Relaxed structures: CuC2N3

In CuC2N3, every N atom was replaced by P or As. Each began in the structure of CuC2N3, and the atoms and the lattice relaxed within its symmetry.

CuC2N3 (Cmcm), relaxed in rVV10 (our DFT code):
{"group": "Cmcm", "cell": {"a": 3.443, "b": 5.881, "c": 15.91}, "sites": [["C", "8f", 0, 0.1649, 0.6773], ["Cu", "4a", 0, 0, 0], ["N", "4c", 0, 0.2632, 0.75], ["N", "8f", 0, 0.1031, 0.6071]]}

CuC2N3 (Cmcm), relaxed in LDA (VASP):
{"group": "Cmcm", "cell": {"a": 3.297, "b": 5.551, "c": 15.677}, "sites": [["C", "8f", 0, 0.1772, 0.6764], ["Cu", "4a", 0, 0, 0], ["N", "4c", 0, 0.2751, 0.75], ["N", "8f", 0, 0.1122, 0.6053]]}

CuC2P3 (Cmcm), unstable to distortion according to a learned potential, relaxed in LDA (VASP):
{"group": "Cmcm", "cell": {"a": 3.474, "b": 5.932, "c": 16.899}, "sites": [["C", "8f", 0, 0.3512, 0.6705], ["Cu", "4a", 0, 0, 0], ["P", "4c", 0, 0.4745, 0.25], ["P", "8f", 0, 0.3344, 0.5747]]}

CuC2P3 (Cmcm), unstable to distortion according to a learned potential, relaxed in r2SCAN+D3(BJ) (our DFT code):
{"group": "Cmcm", "cell": {"a": 3.578, "b": 6.137, "c": 16.972}, "sites": [["C", "8f", 0, 0.3581, 0.6688], ["Cu", "4a", 0, 0, 0], ["P", "4c", 0, 0.4843, 0.25], ["P", "8f", 0, 0.338, 0.5738]]}

CuC2P3 (Cmcm), unstable to distortion according to a learned potential, relaxed in HSE06+D3(BJ) (our DFT code) (doubtful: it relaxed to a cell whose proportions differ from the given one's by over 8%):
{"group": "Cmcm", "cell": {"a": 3.312, "b": 6.087, "c": 17.315}, "sites": [["C", "8f", 0, 0.3381, 0.1715], ["Cu", "4a", 0, 0, 0], ["P", "4c", 0, 0.4978, 0.75], ["P", "8f", 0, 0.3233, 0.0792]]}

CuC2As3 (Cmcm), unstable to distortion according to a learned potential, relaxed in LDA (VASP):
{"group": "Cmcm", "cell": {"a": 2.948, "b": 6.876, "c": 18.029}, "sites": [["As", "4c", 0, 0.1807, 0.75], ["As", "8f", 0, 0.2945, 0.0789], ["C", "8f", 0, 0.3206, 0.179], ["Cu", "4a", 0, 0, 0]]}

CuC2As3 (Cmcm), unstable to distortion according to a learned potential, relaxed in r2SCAN+D3(BJ) (our DFT code):
{"group": "Cmcm", "cell": {"a": 2.953, "b": 6.996, "c": 18.087}, "sites": [["As", "4c", 0, 0.1782, 0.75], ["As", "8f", 0, 0.295, 0.0802], ["C", "8f", 0, 0.3223, 0.1794], ["Cu", "4a", 0, 0, 0]]}

CuC2As3 (Cmcm), unstable to distortion according to a learned potential, relaxed in HSE06+D3(BJ) (our DFT code):
{"group": "Cmcm", "cell": {"a": 2.919, "b": 6.823, "c": 18.107}, "sites": [["As", "4c", 0, 0.182, 0.75], ["As", "8f", 0, 0.2923, 0.0816], ["C", "8f", 0, 0.3181, 0.1801], ["Cu", "4a", 0, 0, 0]]}
